Relaxed surfaces of Sc2ZrN (Immm)

Miller indices refer to the conventional cell with roughly a = 3.3 Å, b = 4.5 Å, c = 10.0 Å. A slab's termination, or an adsorbate's site, needn't be the most stable one. Unless it was free, the lattice is the bulk crystal's, which may come from another functional.

A (011) slab (8 N, 16 Sc and 8 Zr atoms), relaxed in r2SCAN:
32
Lattice="3.2822 0 0 0 10.9544 0 0 0 31.3368" pbc="T T F"
Zr 0 10.747 7.748
Sc 1.641 2.099 8.746
Sc 0 7.741 9.044
N 1.641 6.378 9.541
N 0 0.801 9.564
Sc 0 5.025 10.093
Sc 1.641 10.428 10.286
Zr 0 1.959 11.455
Zr 1.641 7.272 11.67
Sc 1.641 4.175 13.026
Sc 0 9.589 13.033
N 0 2.733 13.565
N 1.641 8.228 13.685
Sc 1.641 1.358 14.166
Sc 0 6.849 14.296
Zr 0 3.604 15.643
Zr 1.641 9.184 15.694
Sc 1.641 5.939 17.041
Sc 0 0.475 17.171
N 0 4.56 17.652
N 1.641 10.055 17.771
Sc 1.641 3.199 18.304
Sc 0 8.613 18.311
Zr 0 5.516 19.667
Zr 1.641 10.829 19.882
Sc 0 2.36 21.051
Sc 1.641 7.763 21.244
N 1.641 1.033 21.773
N 0 6.409 21.796
Sc 1.641 5.047 22.292
Sc 0 10.689 22.591
Zr 1.641 2.041 23.589

A (015) slab (20 N, 40 Sc and 20 Zr atoms), relaxed in r2SCAN:
80
Lattice="3.2822 0 0 0 24.5052 0 0 0 33.2573" pbc="T T F"
Zr 0 12.819 7.721
Sc 1.641 15.432 7.971
Sc 0 3.297 8.367
Zr 1.641 0.457 8.515
Sc 0 21.783 8.809
N 1.641 22.953 8.868
Sc 1.641 10.409 9.068
N 0 14.451 9.098
N 1.641 2.439 9.509
Sc 1.641 18.642 9.606
Sc 0 6.698 9.713
Sc 1.641 13.508 10.306
Zr 0 16.168 10.474
Zr 1.641 4.302 10.717
Sc 0 1.648 10.846
N 0 18.349 11.071
N 1.641 6.434 11.198
Sc 1.641 23.123 11.202
Zr 1.641 8.601 11.662
Zr 0 20.51 11.785
Sc 0 11.216 11.869
Sc 1.641 17.895 12.484
Sc 0 6.093 12.727
N 0 22.589 12.772
N 1.641 10.301 13.102
Sc 0 14.534 13.231
Sc 1.641 2.937 13.56
Zr 0 0.172 13.696
Sc 1.641 22.036 14.122
Sc 0 9.353 14.249
Zr 1.641 12.099 14.356
N 1.641 14.308 14.753
N 0 2.127 14.865
Sc 0 19.217 15.029
Zr 1.641 16.496 15.247
Sc 1.641 6.789 15.611
Zr 0 4.117 15.892
Sc 1.641 1.419 16.196
Sc 0 14.05 16.221
N 1.641 18.436 16.347
N 0 6.082 16.91
Sc 1.641 10.468 17.036
Sc 0 23.1 17.062
Zr 1.641 20.402 17.365
Sc 0 17.729 17.646
Zr 0 8.022 18.01
Sc 1.641 5.301 18.229
N 1.641 22.392 18.393
N 0 10.21 18.504
Zr 0 12.419 18.901
Sc 1.641 15.166 19.008
Sc 0 2.483 19.136
Zr 1.641 24.346 19.561
Sc 0 21.581 19.698
Sc 1.641 9.984 20.027
N 0 14.217 20.155
N 1.641 1.93 20.485
Sc 1.641 18.426 20.531
Sc 0 6.623 20.773
Sc 1.641 13.302 21.388
Zr 1.641 4.009 21.472
Zr 0 15.917 21.595
Sc 0 1.395 22.055
N 0 18.085 22.059
N 1.641 6.169 22.186
Sc 1.641 22.871 22.412
Zr 0 20.216 22.54
Zr 1.641 8.35 22.784
Sc 0 11.011 22.952
Sc 1.641 17.82 23.544
Sc 0 5.877 23.651
N 0 22.08 23.748
N 1.641 10.067 24.16
Sc 0 14.109 24.19
N 0 1.566 24.389
Sc 1.641 2.736 24.448
Zr 0 24.062 24.742
Sc 1.641 21.221 24.89
Sc 0 9.087 25.287
Zr 1.641 11.7 25.537

A (110) slab (12 N, 24 Sc and 12 Zr atoms), relaxed in r2SCAN:
48
Lattice="5.5492 0 0 0 9.9989 0 0 0 30.8791" pbc="T T F"
N 0.922 4.999 7.96
Sc 5.513 3.455 8.836
Zr 2.749 4.999 8.791
Sc 5.513 6.544 8.836
Zr 0.026 0 8.868
Sc 2.697 1.546 8.882
Sc 2.697 8.453 8.882
N 1.794 0 10.156
N 4.603 4.999 10.15
Zr 3.646 0 11.392
Sc 3.568 3.491 11.433
Sc 3.568 6.508 11.433
Sc 0.831 1.515 11.461
Zr 0.837 4.999 11.502
Sc 0.831 8.484 11.461
N 5.42 0 12.804
N 2.633 4.999 12.797
Zr 1.657 0 14.123
Sc 4.43 1.522 14.108
Sc 1.66 3.486 14.125
Zr 4.443 4.999 14.11
Sc 1.66 6.513 14.125
Sc 4.43 8.477 14.108
N 3.467 0 15.412
N 0.699 4.999 15.467
Zr 5.273 0 16.769
Sc 2.506 1.514 16.754
Sc 5.286 3.478 16.771
Zr 2.509 4.999 16.756
Sc 5.286 6.521 16.771
Sc 2.506 8.485 16.754
N 1.534 0 18.082
N 4.296 4.999 18.075
Zr 3.329 0 19.377
Sc 0.599 1.509 19.446
Sc 3.335 3.484 19.418
Sc 3.335 6.515 19.418
Sc 0.599 8.49 19.446
Zr 0.521 4.999 19.487
N 5.113 0 20.729
N 2.373 4.999 20.723
Sc 4.203 1.544 22.043
Sc 1.47 3.454 21.997
Zr 4.141 4.999 22.011
Sc 1.47 6.545 21.997
Sc 4.203 8.455 22.043
Zr 1.418 0 22.088
N 3.245 0 22.919

A (102) slab (8 N, 16 Sc and 8 Zr atoms), relaxed in r2SCAN:
32
Lattice="4.4745 0 0 0 11.9611 0 0 0 25.6796" pbc="T T F"
Sc 0 5.208 7.841
N 0 3.198 8.305
Zr 2.237 3.246 8.478
Sc 0 1.083 8.863
Sc 2.237 10.667 8.854
Zr 0 8.562 9.255
N 2.237 8.634 9.261
Sc 2.237 6.403 9.744
Sc 0 3.549 10.548
N 0 1.369 11.047
Zr 2.237 1.356 10.964
Sc 2.237 8.859 11.514
Sc 0 11.157 11.467
Zr 0 6.74 11.887
N 2.237 6.707 11.962
Sc 2.237 4.559 12.477
Sc 0 1.674 13.203
N 0 11.487 13.718
Zr 2.237 11.455 13.792
Sc 2.237 7.038 14.212
Sc 0 9.336 14.166
N 2.237 4.864 14.633
Zr 0 4.877 14.715
Sc 2.237 2.684 15.132
Sc 0 11.792 15.935
N 0 9.561 16.419
Zr 2.237 9.632 16.425
Sc 2.237 5.15 16.816
Sc 0 7.528 16.826
Zr 0 2.987 17.201
N 2.237 3.036 17.374
Sc 2.237 1.025 17.839

A (125) slab (8 N, 16 Sc and 8 Zr atoms), relaxed in r2SCAN:
32
Lattice="7.3646 0 0 -3.029 7.3442 0 0 0 25.2069" pbc="T T F"
Sc 2.517 0.917 7.651
Zr 3.072 3.959 7.995
Sc 6.5 0.033 8.177
N 4.5 0.47 8.15
Sc 0.294 3.087 8.738
Zr 0.954 5.99 9.209
N 2.38 2.39 9.258
Sc 4.441 1.824 9.778
Sc -2.063 5.107 10.093
Zr 1.499 0.769 10.511
N 0.085 4.423 10.514
Sc 2.241 3.807 10.963
Sc 3.119 7.045 11.631
Zr -0.608 2.796 11.892
N -2.119 6.437 11.861
Sc 0.021 5.903 12.173
Sc 3.995 1.725 13.034
N 6.136 1.191 13.346
Zr 4.625 4.832 13.315
Sc 0.897 0.583 13.576
Sc 1.775 3.821 14.244
N 3.931 3.204 14.693
Zr 2.517 6.858 14.695
Sc 6.079 2.52 15.114
Sc -0.424 5.803 15.429
N 1.637 5.238 15.949
Zr 3.062 1.638 15.997
Sc 3.723 4.54 16.469
Sc 0.546 0.25 17.03
N -0.483 7.158 17.056
Zr 0.945 3.668 17.212
Sc 1.499 6.71 17.556

A (015) slab (7 N, 14 Sc and 7 Zr atoms), relaxed in r2SCAN with the first 11 atoms held:
28
Lattice="3.2822 0 0 1.6411 12.2526 0 0 0 28.7278" pbc="T T F"
Sc 3.282 1.425 12.099
N 1.641 6.13 12.538
Sc 3.282 10.835 12.977
Zr 1.641 8.173 13.451
Sc 3.282 5.51 13.925
N 1.641 10.215 14.364
Sc 1.641 2.668 14.803
Zr 3.282 0.005 15.277
Sc 3.282 9.596 15.751
N 3.282 2.048 16.19
Sc 1.641 6.753 16.629
Sc 1.641 11.319 7.783
N 3.282 10.312 8.737
Sc 3.282 2.444 9.329
Sc 1.641 9.526 10.046
Zr 3.282 12.174 10.084
N 1.641 2.09 10.688
Sc 3.282 6.626 11.115
Zr 1.641 4.071 11.653
Zr 3.282 4.126 17.024
Sc 1.641 1.499 17.65
N 3.282 6.115 18.051
Sc 1.641 10.869 18.356
Zr 3.282 8.173 18.882
Sc 1.641 5.471 19.325
N 3.282 10.194 19.743
Zr 3.282 12.105 20.584
Sc 1.641 9.625 21.132

A (123) slab (7 N, 14 Sc and 7 Zr atoms), relaxed in r2SCAN:
28
Lattice="5.7178 0 0 -0.1333 7.9432 0 0 0 24.8429" pbc="T T F"
Sc 5.602 0.322 7.494
Sc 2.308 2.736 7.641
Zr 3.809 5.388 7.69
N 4.011 1.51 7.856
Zr 2.978 0.064 9.108
Sc 4.853 2.872 9.239
N 2.996 4.109 9.189
Sc 1.143 5.469 9.197
Sc 3.803 5.496 10.733
Zr 2.07 2.85 10.807
N 1.98 6.795 10.806
Sc 0.352 0.199 10.87
Sc 3.003 0.254 12.298
N 1.208 1.568 12.421
Zr 1.141 5.54 12.421
Sc 5.13 2.882 12.544
Zr 0.345 0.287 14.036
Sc 2.063 2.938 13.973
N 0.302 4.285 14.037
Sc 4.196 5.584 14.109
Sc 3.28 0.265 15.604
Sc 1.139 5.611 15.646
Zr 5.155 3.073 15.735
N 5.003 6.971 15.654
N 4.122 1.627 16.986
Sc 0.107 0.4 17.202
Zr 4.19 5.691 17.152
Sc 2.531 2.815 17.348

A (013) slab (12 N, 24 Sc and 12 Zr atoms), relaxed in r2SCAN with the first 22 atoms held:
48
Lattice="3.2822 0 0 0 16.7382 0 0 0 31.0375" pbc="T T F"
Sc 1.641 4.475 12.727
Sc 0 12.844 12.727
Zr 0 7.177 12.846
Zr 1.641 15.546 12.846
Sc 0 1.509 12.964
Sc 1.641 9.878 12.964
N 1.641 0.602 14.182
N 0 8.971 14.182
Sc 1.641 8.064 15.4
Sc 0 16.433 15.4
Zr 1.641 2.396 15.519
Zr 0 10.765 15.519
Sc 0 5.098 15.637
Sc 1.641 13.467 15.637
N 1.641 4.19 16.855
N 0 12.559 16.855
Sc 0 3.283 18.073
Sc 1.641 11.652 18.073
Zr 1.641 5.985 18.192
Zr 0 14.354 18.192
Sc 1.641 0.317 18.31
Sc 0 8.686 18.31
Zr 0 0.066 7.661
Sc 1.641 2.638 7.8
Sc 0 11.458 8.028
N 1.641 10.242 8.727
N 0 1.688 8.964
Sc 0 9.175 9.795
Sc 1.641 0.683 10.135
Sc 0 14.427 10.124
Sc 1.641 6.041 10.179
Zr 0 3.397 10.342
Zr 1.641 11.766 10.463
N 0 5.339 11.493
N 1.641 13.754 11.503
N 1.641 7.822 19.544
N 0 16.145 19.534
Zr 0 1.395 20.575
Zr 1.641 9.764 20.696
Sc 0 7.12 20.858
Sc 0 12.478 20.902
Sc 1.641 15.473 20.913
Sc 1.641 3.986 21.243
N 1.641 11.473 22.074
N 0 2.92 22.31
Sc 1.641 1.703 23.01
Sc 0 10.523 23.237
Zr 1.641 13.095 23.377
